Relaxed structures from a DFT study of one Ne atom in hydrogenated amorphous silicon carbonitride (SiCN:H) with 39% H (modelled as Si36N22C28H54)

They can include metastable forms, forms that only their symmetry keeps from distorting, and reference structures, such as a clean host or a free molecule. Many lattices were held, and may come from another functional. Learned potentials proposed many of the starting structures, and made any amorphous part.

A cell of the film with one added Ne (28 C, 54 H, 22 N, 1 Ne and 36 Si atoms), relaxed in r2SCAN+rVV10:
141
Lattice="11.2505 -0.0813 -0.3651 -0.0861 11.3931 0.3412 -0.3669 0.3356 11.7494" pbc="T T T"
Si 7.024 0.372 -0.091
H 9.189 2.795 0.059
C 9.474 3.856 0.066
Si 10.949 8.021 0.121
H 3.537 0.797 0.217
H 6.011 1.397 0.282
H 0.141 5.865 0.294
Si 3.993 6.302 0.338
Si 2.509 8.661 0.35
Si 5.411 8.978 0.369
H 9.243 9.583 0.445
N 9.453 8.622 0.689
Si 8.136 7.492 0.928
N 0.977 9.251 0.862
N 2.603 7.083 1.03
H 9.569 4.173 1.105
N -0.033 6.462 1.103
N 3.9 9.405 1.163
H 6.02 5.162 1.275
C 6.595 8.33 1.643
C 5.161 5.685 1.712
H 8.829 11.148 1.708
C 7.749 11.288 1.839
H 9.642 6.197 2.042
Si 1.335 6.68 2.139
H 7.735 0.76 2.168
H 4.582 4.936 2.27
N 8.712 6.551 2.282
Si 0.912 9.537 2.553
Si 5.726 7.083 2.849
H 9.311 9.333 2.794
Si 7.088 9.783 2.761
H -0.081 10.605 2.781
Si 3.929 9.302 2.937
H 10.995 4.572 3.003
N 0.529 7.946 3.113
H 1.997 1.106 3.262
N 2.124 5.668 3.262
H 4.16 2.967 3.372
N 2.389 9.916 3.386
H 5.268 11.346 3.379
H 9.674 1.031 3.548
H 9.379 4.18 3.575
N 4.203 7.658 3.591
C 8.623 9.206 3.65
C 5.422 10.272 3.564
H 1.768 4.798 3.653
C 10.441 4.175 3.856
Si 8.576 7.34 3.854
H 10.734 3.133 3.993
N 6.894 6.969 4.156
C 1.855 0.896 4.327
H 5.296 2.031 4.374
C 4.436 2.714 4.404
Si 3.055 6.6 4.429
C 9.342 0.625 4.51
H 8.284 0.885 4.643
H 0.854 1.259 4.585
H 6.066 4.885 4.58
H 5.453 10.142 4.655
Si 0.313 7.976 4.826
Si 9.519 10.165 4.945
Si 1.793 10.489 4.928
H 6.51 6.934 5.095
C 10.016 6.964 5.115
H 9.899 1.138 5.305
Si 2.987 1.97 5.288
Si 4.975 4.256 5.334
C 0.082 9.809 5.323
Si 10.518 5.183 5.426
N 1.903 7.482 5.394
N 1.911 3.281 5.532
N 3.65 5.405 5.56
H 0.989 2.937 5.791
H 8.278 4.524 6.12
Si 2.317 4.632 6.483
C 9.275 4.464 6.58
H 7.904 9.264 6.564
C 8.986 9.479 6.612
C 2.429 9.996 6.611
N 0.754 5.271 6.713
H 5.024 10.711 6.723
H 6.41 2.946 6.768
H 9.495 3.401 6.766
Si 9.889 7.83 6.842
N 3.543 1.36 6.854
C 5.586 3.645 7.002
Si 2.115 8.096 6.99
H 6.779 6.029 7.07
Si 0.624 9.999 7.143
Si 3.724 11.005 7.402
H 0.677 5.963 7.463
H 8.915 0.57 7.571
H 4.258 7.468 7.637
Si 4.218 2.685 7.843
C 0.424 8.234 7.805
H 6.389 8.371 7.955
C 3.025 4.146 8.135
Si 6.352 4.993 8.068
Si 9.305 10.56 8.098
Si 9.247 5.278 8.249
N 9.021 7.022 8.152
C 3.316 7.433 8.206
H 6.4 11.166 8.443
H 2.142 3.8 8.699
C -0.072 10.684 8.741
H 0.34 0.247 8.822
N 6.042 8.579 8.891
H 6.037 1.764 9.024
H 10.536 4.989 8.953
N 3.808 10.457 9.049
H 7.992 3.423 9.102
C 7.819 4.51 9.123
Si 3.596 5.696 9.069
N 5.332 5.818 9.2
C 4.981 1.858 9.305
Si 0.448 8.97 9.522
C 8.424 9.785 9.545
Si 6.612 10.133 9.486
Si 3.502 8.756 9.557
Si 8.858 7.932 9.671
Si 5.927 7.25 10.019
H 4.953 2.558 10.151
N 10.527 8.14 10.182
Si 4.235 11.62 10.28
H 2.464 1.696 10.442
N 1.97 8.946 10.369
H 8.938 10.267 10.384
H 7.643 1.365 10.748
C 2.985 5.406 10.826
Si 7.736 5.078 10.901
H 1.887 5.393 10.873
C 7.634 6.993 10.893
C 2.862 0.814 10.965
H 3.317 4.375 11.026
C 4.516 7.947 10.994
Ne 10.549 0.952 11.078
C 5.718 10.72 11.071
H 10.084 4.263 11.328
H 1.953 11.501 11.416
H 6.488 4.572 11.534

A cell of the film with one added Ne (28 C, 54 H, 22 N, 1 Ne and 36 Si atoms), relaxed in r2SCAN+rVV10:
141
Lattice="11.2505 -0.0813 -0.3651 -0.0861 11.3931 0.3412 -0.3669 0.3356 11.7494" pbc="T T T"
Si 7.023 0.372 -0.087
H 9.203 2.794 0.046
C 9.479 3.857 0.061
Si 10.948 8.02 0.121
H 3.541 0.801 0.217
H 6.009 1.394 0.292
H 0.14 5.864 0.295
Si 3.99 6.304 0.338
Si 2.507 8.663 0.35
Si 5.41 8.978 0.369
H 9.239 9.58 0.448
N 9.451 8.619 0.689
Si 8.135 7.489 0.929
N 0.974 9.253 0.862
N 2.6 7.085 1.029
H 9.577 4.166 1.102
N -0.034 6.462 1.103
N 3.899 9.406 1.162
H 6.015 5.166 1.265
C 6.594 8.328 1.643
C 5.157 5.686 1.71
H 8.83 11.139 1.703
C 7.751 11.282 1.839
H 9.636 6.189 2.043
Si 1.333 6.681 2.139
H 7.742 0.751 2.171
H 4.58 4.934 2.267
N 8.707 6.546 2.283
Ne 7.194 3.215 2.552
Si 0.91 9.538 2.553
Si 5.724 7.081 2.848
H 9.31 9.329 2.793
Si 7.088 9.78 2.76
H -0.083 10.605 2.783
Si 3.928 9.303 2.937
H 11.003 4.573 3.006
N 0.53 7.948 3.113
H 2.001 1.106 3.263
N 2.124 5.669 3.262
H 4.16 2.965 3.373
N 2.388 9.916 3.386
H 5.269 11.345 3.378
H 9.671 1.03 3.543
H 9.386 4.184 3.575
N 4.201 7.658 3.59
C 8.622 9.202 3.649
C 5.422 10.271 3.563
H 1.768 4.798 3.652
C 10.448 4.178 3.857
Si 8.574 7.337 3.853
H 10.739 3.134 3.994
N 6.891 6.969 4.156
C 1.856 0.897 4.328
H 5.295 2.029 4.378
C 4.436 2.714 4.406
Si 3.055 6.6 4.429
C 9.338 0.625 4.505
H 8.278 0.883 4.636
H 0.854 1.261 4.582
H 6.068 4.883 4.581
H 5.453 10.141 4.654
Si 0.311 7.976 4.825
Si 9.517 10.165 4.943
Si 1.792 10.49 4.927
H 6.507 6.934 5.095
C 10.015 6.963 5.115
H 9.893 1.139 5.3
Si 2.987 1.971 5.29
Si 4.974 4.256 5.335
C 0.081 9.81 5.323
Si 10.521 5.183 5.427
N 1.902 7.483 5.394
N 1.91 3.281 5.535
N 3.649 5.405 5.56
H 0.989 2.937 5.795
H 8.279 4.524 6.117
Si 2.317 4.632 6.484
C 9.276 4.464 6.579
H 7.903 9.263 6.562
C 8.984 9.479 6.611
C 2.428 9.997 6.611
N 0.755 5.272 6.716
H 5.023 10.711 6.723
H 6.41 2.946 6.768
H 9.496 3.401 6.765
Si 9.888 7.83 6.841
N 3.544 1.36 6.855
C 5.587 3.645 7.002
Si 2.114 8.097 6.989
H 6.778 6.029 7.07
Si 0.623 10 7.143
Si 3.724 11.006 7.402
H 0.678 5.963 7.468
H 8.913 0.569 7.567
H 4.256 7.469 7.637
Si 4.219 2.685 7.845
C 0.423 8.235 7.804
H 6.39 8.37 7.955
C 3.026 4.146 8.136
Si 6.352 4.993 8.068
Si 9.304 10.559 8.096
Si 9.246 5.278 8.248
N 9.02 7.023 8.152
C 3.315 7.433 8.206
H 6.4 11.166 8.443
H 2.143 3.8 8.7
C -0.074 10.684 8.741
N 6.042 8.579 8.892
H 6.039 1.764 9.025
H 10.536 4.99 8.952
N 3.808 10.458 9.049
H 7.992 3.423 9.101
C 7.818 4.51 9.122
Si 3.596 5.697 9.069
N 5.332 5.818 9.199
H 0.25 11.64 9.165
C 4.982 1.858 9.306
Si 0.446 8.97 9.522
C 8.424 9.786 9.546
Si 6.611 10.134 9.488
Si 3.501 8.757 9.557
Si 8.857 7.931 9.671
Si 5.926 7.25 10.019
H 4.954 2.558 10.152
N 10.526 8.139 10.182
Si 4.236 11.62 10.281
H 2.467 1.698 10.441
N 1.969 8.948 10.369
H 8.939 10.268 10.383
H 7.64 1.369 10.753
C 2.983 5.407 10.825
Si 7.737 5.077 10.9
H 1.885 5.394 10.872
C 7.633 6.992 10.893
C 2.864 0.816 10.966
H 3.317 4.378 11.026
C 4.514 7.947 10.993
C 5.718 10.72 11.072
H 10.087 4.275 11.321
H 1.954 11.505 11.418
H 6.49 4.57 11.535

A cell of the film with one added Ne (28 C, 54 H, 22 N, 1 Ne and 36 Si atoms), relaxed in r2SCAN+rVV10:
141
Lattice="11.2505 -0.0813 -0.3651 -0.0861 11.3931 0.3412 -0.3669 0.3356 11.7494" pbc="T T T"
Si 7.02 0.372 -0.087
H 9.192 2.8 0.07
C 9.468 3.863 0.077
Si 10.947 8.021 0.12
H 3.534 0.8 0.214
H 6.002 1.392 0.289
H 0.141 5.867 0.292
Si 3.991 6.303 0.337
Si 2.507 8.662 0.349
Si 5.409 8.978 0.369
H 9.24 9.582 0.442
N 9.451 8.622 0.688
Si 8.135 7.492 0.928
N 0.975 9.253 0.862
N 2.601 7.084 1.03
H 9.553 4.184 1.115
N -0.033 6.463 1.101
N 3.899 9.406 1.162
H 6.017 5.161 1.274
C 6.593 8.33 1.643
C 5.159 5.685 1.711
H 8.825 11.145 1.71
C 7.745 11.287 1.842
H 9.642 6.199 2.041
Si 1.333 6.68 2.138
H 7.733 0.759 2.172
H 4.579 4.935 2.269
N 8.711 6.551 2.281
Si 0.909 9.536 2.553
Si 5.724 7.081 2.848
H 9.308 9.331 2.793
Si 7.086 9.781 2.763
H -0.083 10.604 2.782
Si 3.927 9.301 2.937
H 10.992 4.57 3.005
N 0.528 7.945 3.112
H 1.999 1.103 3.261
N 2.122 5.667 3.261
H 4.16 2.966 3.373
N 2.387 9.915 3.386
H 5.266 11.344 3.382
H 9.673 1.029 3.548
H 9.377 4.178 3.578
N 4.201 7.656 3.589
C 8.621 9.204 3.65
C 5.419 10.27 3.565
H 1.766 4.797 3.652
C 10.439 4.173 3.858
Si 8.575 7.338 3.853
H 10.733 3.13 3.995
N 6.893 6.967 4.155
C 1.856 0.894 4.327
H 5.295 2.029 4.375
C 4.435 2.712 4.405
Si 3.054 6.598 4.428
C 9.343 0.623 4.51
H 8.285 0.885 4.645
H 0.854 1.259 4.582
H 6.067 4.883 4.58
H 5.45 10.139 4.657
Si 0.311 7.974 4.825
Si 9.518 10.163 4.945
Si 1.792 10.487 4.927
H 6.509 6.929 5.094
C 10.014 6.961 5.115
H 9.902 1.136 5.304
Si 2.986 1.968 5.289
Si 4.975 4.254 5.334
C 0.081 9.807 5.322
Si 10.518 5.18 5.428
N 1.902 7.48 5.393
N 1.91 3.279 5.533
N 3.649 5.403 5.559
H 0.989 2.935 5.793
H 8.281 4.513 6.128
Si 2.317 4.63 6.482
C 9.279 4.46 6.586
H 7.904 9.261 6.563
C 8.985 9.477 6.611
C 2.428 9.994 6.61
N 0.754 5.27 6.713
H 5.023 10.71 6.723
H 6.41 2.945 6.769
H 9.506 3.399 6.775
Si 9.888 7.828 6.842
N 3.543 1.358 6.854
C 5.587 3.644 7.002
Si 2.115 8.094 6.989
H 6.78 6.027 7.069
Si 0.623 9.995 7.142
Si 3.723 11.004 7.402
H 0.678 5.965 7.462
H 8.914 0.568 7.563
H 4.258 7.468 7.638
Si 4.218 2.684 7.843
C 0.424 8.23 7.804
H 6.387 8.372 7.954
C 3.026 4.145 8.135
Si 6.353 4.992 8.068
Si 9.305 10.559 8.095
N 9.019 7.023 8.152
C 3.316 7.432 8.205
Si 9.248 5.279 8.253
H 6.399 11.168 8.444
H 2.142 3.799 8.698
C -0.073 10.681 8.737
N 6.042 8.581 8.891
H 6.038 1.764 9.026
H 10.537 4.997 8.96
N 3.807 10.457 9.049
H 7.991 3.422 9.104
C 7.819 4.509 9.125
Si 3.596 5.696 9.068
N 5.332 5.818 9.198
H 0.259 11.635 9.158
C 4.981 1.857 9.306
Si 0.446 8.968 9.521
C 8.424 9.788 9.545
Si 6.611 10.135 9.487
Si 3.501 8.755 9.557
Ne 10.469 2.118 9.655
Si 8.856 7.933 9.671
Si 5.926 7.251 10.018
H 4.95 2.558 10.151
N 10.525 8.14 10.181
Si 4.234 11.62 10.28
H 2.464 1.697 10.438
N 1.968 8.946 10.368
H 8.94 10.272 10.381
H 7.638 1.37 10.755
C 2.983 5.406 10.825
Si 7.732 5.078 10.902
H 1.885 5.396 10.87
C 7.632 6.993 10.893
C 2.86 0.815 10.963
H 3.314 4.376 11.026
C 4.514 7.947 10.993
C 5.717 10.72 11.072
H 10.081 4.278 11.347
H 1.95 11.503 11.413
H 6.483 4.573 11.532

A cell of the film with one added Ne (28 C, 54 H, 22 N, 1 Ne and 36 Si atoms), relaxed in r2SCAN+rVV10:
141
Lattice="11.2505 -0.0813 -0.3651 -0.0861 11.3931 0.3412 -0.3669 0.3356 11.7494" pbc="T T T"
Si 7.023 0.374 -0.087
H 9.218 2.796 0.037
C 9.491 3.86 0.052
Si 10.952 8.02 0.121
H 3.546 0.79 0.226
H 6.005 1.393 0.289
H 0.146 5.865 0.294
Si 3.993 6.303 0.339
Si 2.511 8.663 0.35
Si 5.413 8.979 0.369
H 9.244 9.58 0.442
N 9.455 8.62 0.689
Si 8.138 7.491 0.928
N 0.978 9.253 0.862
N 2.605 7.085 1.031
H 9.592 4.169 1.093
N -0.029 6.462 1.103
N 3.903 9.407 1.163
H 6.021 5.162 1.275
Ne 1.426 3.062 1.373
C 6.598 8.33 1.643
C 5.162 5.685 1.712
H 8.83 11.146 1.705
C 7.75 11.289 1.84
H 9.645 6.195 2.041
Si 1.338 6.68 2.14
H 7.74 0.76 2.17
H 4.584 4.936 2.271
N 8.714 6.55 2.282
Si 0.913 9.537 2.554
Si 5.728 7.083 2.849
H 9.313 9.333 2.793
Si 7.091 9.782 2.762
H -0.079 10.604 2.783
Si 3.931 9.303 2.937
H 11 4.569 3.002
N 0.533 7.947 3.113
H 2.012 1.099 3.258
N 2.128 5.67 3.264
H 4.157 2.973 3.372
N 2.391 9.915 3.387
H 5.271 11.347 3.38
H 9.677 1.03 3.549
H 9.382 4.181 3.571
H 1.78 4.794 3.65
N 4.206 7.659 3.591
C 8.626 9.206 3.649
C 5.424 10.272 3.564
C 10.444 4.175 3.854
Si 8.579 7.34 3.853
H 10.735 3.131 3.993
N 6.897 6.969 4.155
C 1.861 0.896 4.323
H 5.297 2.034 4.366
C 4.437 2.716 4.402
Si 3.058 6.601 4.43
C 9.346 0.625 4.511
H 8.289 0.887 4.645
H 0.858 1.263 4.571
H 6.069 4.886 4.58
H 5.456 10.142 4.656
Si 0.316 7.976 4.826
Si 9.522 10.164 4.945
Si 1.795 10.489 4.928
H 6.514 6.931 5.095
C 10.018 6.964 5.114
H 9.906 1.137 5.304
Si 2.99 1.97 5.287
Si 4.977 4.257 5.334
C 0.084 9.809 5.323
Si 10.521 5.182 5.424
N 1.906 7.483 5.395
N 1.914 3.281 5.531
N 3.652 5.405 5.56
H 0.991 2.938 5.786
H 8.279 4.525 6.117
Si 2.319 4.632 6.482
C 9.276 4.464 6.577
H 7.907 9.261 6.562
C 8.988 9.478 6.611
C 2.431 9.997 6.612
N 0.756 5.271 6.711
H 5.026 10.711 6.724
H 6.412 2.946 6.769
H 9.496 3.401 6.763
Si 9.892 7.83 6.842
N 3.546 1.361 6.853
C 5.588 3.645 7.001
Si 2.118 8.098 6.99
H 6.778 6.031 7.07
Si 0.626 9.999 7.143
Si 3.726 11.006 7.403
H 0.679 5.966 7.459
H 8.916 0.568 7.567
H 4.26 7.469 7.638
Si 4.22 2.685 7.843
C 0.427 8.234 7.805
H 6.389 8.372 7.955
C 3.027 4.146 8.135
Si 6.353 4.994 8.068
Si 9.306 10.558 8.096
Si 9.248 5.278 8.247
N 9.024 7.022 8.152
C 3.318 7.434 8.206
H 6.403 11.166 8.444
H 2.144 3.8 8.699
C -0.071 10.684 8.74
H 0.339 0.247 8.823
H 10.538 4.988 8.95
N 6.043 8.58 8.892
H 6.04 1.764 9.022
N 3.81 10.459 9.05
H 7.993 3.423 9.099
C 7.82 4.51 9.121
Si 3.597 5.697 9.069
N 5.333 5.817 9.2
C 4.984 1.858 9.305
Si 0.45 8.97 9.522
C 8.427 9.786 9.545
Si 6.614 10.134 9.488
Si 3.505 8.757 9.557
Si 8.86 7.931 9.671
Si 5.929 7.25 10.02
H 4.957 2.56 10.15
N 10.529 8.139 10.182
Si 4.238 11.622 10.282
N 1.972 8.948 10.369
H 8.942 10.268 10.382
H 2.477 1.708 10.456
H 7.64 1.373 10.755
C 2.984 5.408 10.825
Si 7.741 5.077 10.899
H 1.886 5.399 10.871
C 7.636 6.992 10.893
C 2.868 0.818 10.971
H 3.312 4.376 11.027
C 4.518 7.947 10.994
C 5.72 10.721 11.072
H 10.096 4.282 11.306
H 1.954 11.51 11.416
H 6.498 4.566 11.538

A cell of the film with one added Ne (28 C, 54 H, 22 N, 1 Ne and 36 Si atoms), relaxed in r2SCAN+rVV10:
141
Lattice="11.2505 -0.0813 -0.3651 -0.0861 11.3931 0.3412 -0.3669 0.3356 11.7494" pbc="T T T"
Si 7.006 0.378 -0.077
H 9.177 2.802 0.068
C 9.458 3.864 0.076
Si 10.93 8.028 0.133
H 3.519 0.79 0.234
H 5.99 1.4 0.296
H 0.124 5.873 0.304
Si 3.973 6.31 0.349
Si 2.49 8.669 0.362
Si 5.393 8.985 0.381
H 9.222 9.587 0.455
Ne 0.569 1.489 0.704
N 9.434 8.627 0.701
Si 8.117 7.497 0.94
N 0.957 9.261 0.873
N 2.583 7.091 1.042
H 9.553 4.179 1.116
N -0.051 6.469 1.114
N 3.882 9.413 1.174
H 5.999 5.167 1.286
C 5.141 5.692 1.723
C 6.577 8.336 1.655
H 8.81 11.154 1.721
C 7.73 11.294 1.853
H 9.624 6.203 2.054
H 7.716 0.766 2.182
Si 1.316 6.686 2.15
H 4.561 4.943 2.282
N 8.693 6.556 2.294
Si 0.891 9.542 2.566
H 9.292 9.339 2.805
Si 7.069 9.788 2.774
H -0.102 10.606 2.799
Si 5.707 7.088 2.861
Si 3.91 9.308 2.949
H 10.977 4.573 3.014
N 0.51 7.951 3.124
H 2.007 1.102 3.267
N 2.105 5.674 3.273
H 4.143 2.974 3.384
N 2.369 9.92 3.398
H 5.249 11.351 3.392
H 9.657 1.035 3.559
H 9.361 4.185 3.585
N 4.184 7.663 3.602
C 5.403 10.277 3.576
H 1.749 4.803 3.663
C 8.604 9.211 3.661
C 10.423 4.18 3.867
Si 8.558 7.345 3.865
H 10.714 3.136 4.005
N 6.876 6.975 4.167
C 1.845 0.902 4.331
H 5.279 2.038 4.386
C 4.419 2.721 4.417
Si 3.037 6.605 4.441
C 9.328 0.631 4.522
H 0.841 1.273 4.567
H 6.047 4.894 4.592
H 8.271 0.896 4.659
H 5.434 10.147 4.668
Si 0.295 7.982 4.837
Si 1.774 10.495 4.939
Si 9.501 10.17 4.957
H 6.493 6.936 5.106
C 9.998 6.969 5.126
H 9.891 1.142 5.314
Si 2.97 1.976 5.3
Si 4.956 4.263 5.346
C 0.064 9.816 5.335
Si 10.5 5.188 5.437
N 1.885 7.488 5.406
N 1.892 3.284 5.546
N 3.63 5.41 5.571
H 0.971 2.939 5.806
H 8.26 4.528 6.132
Si 2.298 4.636 6.495
C 9.257 4.469 6.591
H 7.886 9.268 6.575
C 8.967 9.484 6.623
C 2.411 10.003 6.623
N 0.735 5.277 6.724
H 5.006 10.716 6.734
H 6.393 2.953 6.779
H 9.479 3.407 6.778
N 3.527 1.365 6.865
Si 9.872 7.836 6.854
C 5.569 3.652 7.013
Si 2.097 8.103 7.001
H 6.76 6.037 7.082
Si 0.606 10.005 7.155
Si 3.707 11.011 7.413
H 0.66 5.972 7.472
H 8.896 0.575 7.579
H 4.24 7.475 7.65
C 0.406 8.24 7.816
Si 4.201 2.691 7.855
H 6.37 8.376 7.966
C 3.007 4.151 8.147
Si 6.334 5 8.08
Si 9.287 10.564 8.108
N 9.003 7.028 8.164
C 3.297 7.439 8.217
Si 9.229 5.284 8.261
H 6.383 11.172 8.455
H 2.125 3.804 8.711
H 0.319 0.253 8.835
C -0.091 10.69 8.752
N 6.025 8.585 8.903
H 6.023 1.77 9.033
H 10.518 4.995 8.965
H 7.973 3.429 9.114
C 7.8 4.516 9.134
Si 3.577 5.702 9.081
N 3.791 10.464 9.06
N 5.313 5.824 9.212
C 4.967 1.864 9.315
Si 0.429 8.976 9.534
Si 6.595 10.139 9.498
Si 3.484 8.763 9.569
C 8.407 9.792 9.557
Si 8.84 7.937 9.682
Si 5.909 7.256 10.031
H 4.939 2.564 10.161
N 10.509 8.145 10.194
Si 4.221 11.626 10.291
N 1.952 8.954 10.381
H 8.922 10.274 10.395
H 2.457 1.709 10.462
H 7.626 1.374 10.765
C 2.965 5.413 10.838
Si 7.717 5.083 10.912
H 1.867 5.4 10.884
C 7.615 6.998 10.905
C 2.849 0.82 10.977
H 3.296 4.382 11.039
C 4.497 7.953 11.005
C 5.702 10.726 11.083
H 10.067 4.276 11.338
H 1.936 11.51 11.416
H 6.47 4.577 11.545

A cell of the film with one added Ne (28 C, 54 H, 22 N, 1 Ne and 36 Si atoms), relaxed in r2SCAN+rVV10:
141
Lattice="11.2505 -0.0813 -0.3651 -0.0861 11.3931 0.3412 -0.3669 0.3356 11.7494" pbc="T T T"
Si 7.037 0.365 -0.091
H 9.183 2.788 0.073
C 9.47 3.848 0.075
Si 10.965 8.012 0.116
H 3.555 0.789 0.214
H 6.019 1.382 0.292
H 0.158 5.856 0.29
Si 4.007 6.298 0.332
Si 2.524 8.656 0.344
Si 5.426 8.972 0.364
H 9.257 9.571 0.437
N 9.469 8.611 0.683
Si 8.151 7.482 0.923
N 0.991 9.245 0.856
N 2.618 7.078 1.024
H 9.561 4.17 1.113
N -0.016 6.454 1.098
N 3.916 9.4 1.157
H 6.041 5.173 1.254
C 6.61 8.321 1.637
C 5.179 5.681 1.701
H 8.847 11.124 1.691
C 7.769 11.273 1.831
H 9.66 6.19 2.035
Si 1.351 6.673 2.134
H 7.768 0.741 2.166
H 4.613 4.918 2.254
N 8.728 6.541 2.276
Si 0.927 9.53 2.548
Ne 7.213 3.202 2.608
Si 5.741 7.075 2.843
H 9.327 9.322 2.789
Si 7.105 9.772 2.755
H -0.066 10.596 2.777
Si 3.945 9.296 2.932
H 11.029 4.551 3.006
N 0.546 7.939 3.108
H 2.017 1.099 3.257
N 2.142 5.662 3.257
H 4.184 2.955 3.368
N 2.404 9.909 3.381
H 5.287 11.34 3.37
H 9.681 1.021 3.539
H 9.402 4.191 3.565
H 1.788 4.791 3.648
N 4.219 7.651 3.586
C 8.639 9.195 3.644
C 5.439 10.265 3.557
Si 8.592 7.33 3.848
C 10.461 4.168 3.855
H 10.733 3.12 3.998
N 6.911 6.958 4.149
C 1.872 0.89 4.322
H 5.312 2.022 4.381
C 4.453 2.706 4.403
Si 3.072 6.594 4.425
C 9.351 0.616 4.502
H 8.292 0.874 4.634
H 0.87 1.254 4.575
H 6.079 4.884 4.58
H 5.471 10.138 4.649
Si 0.328 7.969 4.82
Si 9.534 10.156 4.939
Si 1.808 10.483 4.922
H 6.526 6.923 5.088
C 10.032 6.956 5.11
H 9.907 1.132 5.295
Si 3.002 1.964 5.285
Si 4.989 4.25 5.331
C 0.097 9.803 5.317
Si 10.536 5.175 5.424
N 1.919 7.476 5.389
N 1.926 3.275 5.528
N 3.664 5.398 5.556
H 1.003 2.932 5.784
H 8.295 4.515 6.116
Si 2.332 4.626 6.479
C 9.292 4.456 6.576
H 7.919 9.255 6.558
C 9 9.471 6.606
C 2.444 9.991 6.606
N 0.77 5.266 6.711
H 5.039 10.707 6.718
H 6.425 2.939 6.763
H 9.513 3.393 6.762
Si 9.905 7.823 6.837
N 3.558 1.354 6.851
C 5.602 3.638 6.998
Si 2.131 8.091 6.984
H 6.797 6.021 7.063
Si 0.639 9.993 7.138
Si 3.739 11 7.397
H 0.694 5.96 7.46
H 8.929 0.562 7.562
H 4.274 7.464 7.631
Si 4.234 2.679 7.84
C 0.44 8.227 7.799
H 6.405 8.367 7.949
C 3.042 4.14 8.132
Si 6.369 4.987 8.062
N 9.037 7.015 8.147
Si 9.32 10.551 8.091
Si 9.263 5.27 8.246
C 3.332 7.428 8.2
H 6.417 11.161 8.439
H 2.159 3.795 8.696
C -0.058 10.677 8.735
N 6.058 8.575 8.885
H 6.054 1.756 9.018
H 10.552 4.982 8.951
N 3.823 10.452 9.044
H 8.007 3.415 9.097
C 7.834 4.502 9.118
Si 3.613 5.691 9.062
N 5.349 5.814 9.191
H 0.266 11.633 9.159
C 4.998 1.851 9.301
Si 0.463 8.963 9.517
C 8.441 9.779 9.541
Si 6.629 10.128 9.482
Si 3.518 8.751 9.551
Si 8.874 7.924 9.666
Si 5.943 7.246 10.013
H 4.972 2.552 10.147
N 10.543 8.132 10.177
Si 4.252 11.614 10.276
H 2.485 1.694 10.44
N 1.985 8.942 10.364
H 8.957 10.262 10.377
H 7.65 1.369 10.75
C 3.001 5.403 10.818
Si 7.743 5.07 10.895
H 1.903 5.396 10.863
C 7.648 6.985 10.888
C 2.88 0.809 10.961
H 3.328 4.371 11.02
C 4.531 7.942 10.987
C 5.734 10.714 11.067
H 10.082 4.25 11.342
H 1.968 11.499 11.409
H 6.488 4.569 11.517
